Relaxed crystal structures

TiTa3B8 (P6/mmm), relaxed in r2SCAN:
{"group": "P6/mmm", "cell": {"a": 6.161, "c": 3.272}, "sites": [["Ti", "1a", 0, 0, 0], ["Ta", "3f", 0.5, 0, 0], ["B", "2d", "1/3", "2/3", 0.5], ["B", "6m", 0.1649, 0.3298, 0.5]]}

Ta3VB8 (P6/mmm), relaxed in r2SCAN:
{"group": "P6/mmm", "cell": {"a": 3.068, "c": 12.931}, "sites": [["V", "1a", 0, 0, 0], ["Ta", "2e", 0, 0, 0.2428], ["Ta", "1b", 0, 0, 0.5], ["B", "4h", "1/3", "2/3", 0.115], ["B", "4h", "1/3", "2/3", 0.3711]]}

Ta3VB8 (Fmmm), relaxed in r2SCAN:
{"group": "Fmmm", "cell": {"a": 6.129, "b": 10.61, "c": 6.544}, "sites": [["V", "4a", 0, 0, 0], ["Ta", "4b", 0, 0, 0.5], ["Ta", "8e", 0.25, 0.25, 0], ["B", "16m", 0, 0.1653, 0.2473], ["B", "16k", 0.25, 0.082, 0.25]]}

TiTa5B12 (P6/mmm), relaxed in r2SCAN:
{"group": "P6/mmm", "cell": {"a": 5.341, "c": 6.566}, "sites": [["Ti", "1a", 0, 0, 0], ["Ta", "2c", "1/3", "2/3", 0], ["Ta", "1b", 0, 0, 0.5], ["Ta", "2d", "1/3", "2/3", 0.5], ["B", "12n", 0.332, 0, 0.2477]]}

TiTa4B10 (P6/mmm), relaxed in r2SCAN:
{"group": "P6/mmm", "cell": {"a": 3.08, "c": 16.412}, "sites": [["Ti", "1a", 0, 0, 0], ["Ta", "2e", 0, 0, 0.1982], ["Ta", "2e", 0, 0, 0.399], ["B", "4h", "1/3", "2/3", 0.0959], ["B", "4h", "1/3", "2/3", 0.2981], ["B", "2d", "1/3", "2/3", 0.5]]}

TiTa5B12 (R-3m), relaxed in r2SCAN:
{"group": "R-3m", "cell": {"a": 5.34, "c": 19.705}, "sites": [["Ti", "3a", 0, 0, 0], ["Ta", "6c", 0, 0, 0.3333], ["Ta", "3b", 0, 0, 0.5], ["Ta", "6c", 0, 0, 0.1665], ["B", "36i", 0.3318, -0.0001, 0.0826]]}

TiTa4B10 (Cmmm), relaxed in r2SCAN:
{"group": "Cmmm", "cell": {"a": 15.406, "b": 5.34, "c": 3.28}, "sites": [["Ti", "2a", 0, 0, 0], ["Ta", "4g", 0.1998, 0, 0], ["Ta", "4g", 0.4001, 0, 0], ["B", "4j", 0, 0.3309, 0.5], ["B", "8q", 0.1996, 0.3328, 0.5], ["B", "8q", 0.4013, 0.3351, 0.5]]}

TiTa4B10 (C2/m), relaxed in r2SCAN:
{"group": "C2/m", "cell": {"a": 4.492, "b": 56.25, "c": 4.492, "beta": 93.84}, "sites": [["Ti", "2a", 0, 0, 0], ["Ti", "2d", 0.5, 0, 0.5], ["Ti", "4g", 0, 0.1874, 0], ["Ta", "8j", 0.2504, 0.0471, 0.2504], ["Ta", "4g", 0, 0.0936, 0], ["Ta", "8j", 0.2505, 0.1403, 0.2508], ["Ta", "4h", 0.5, 0.1878, 0.5], ["Ta", "8j", 0.2497, 0.2338, 0.2499], ["B", "4g", 0.5, 0.0154, 0], ["B", "4h", 0, 0.0154, 0.5], ["B", "8j", 0.2502, 0.031, 0.7498], ["B", "8j", 0.2591, 0.063, 0.7408], ["B", "4g", 0.5, 0.0783, 0], ["B", "4h", 0, 0.0783, 0.5], ["B", "4g", 0.5, 0.109, 0], ["B", "4h", 0, 0.109, 0.5], ["B", "8j", 0.2595, 0.1243, 0.7405], ["B", "8j", 0.2479, 0.1563, 0.7521], ["B", "4g", 0.5, 0.1721, 0], ["B", "4h", 0, 0.1721, 0.5], ["B", "4g", 0.5, 0.2035, 0], ["B", "4h", 0, 0.2034, 0.5], ["B", "8j", 0.248, 0.2205, 0.7522]]}
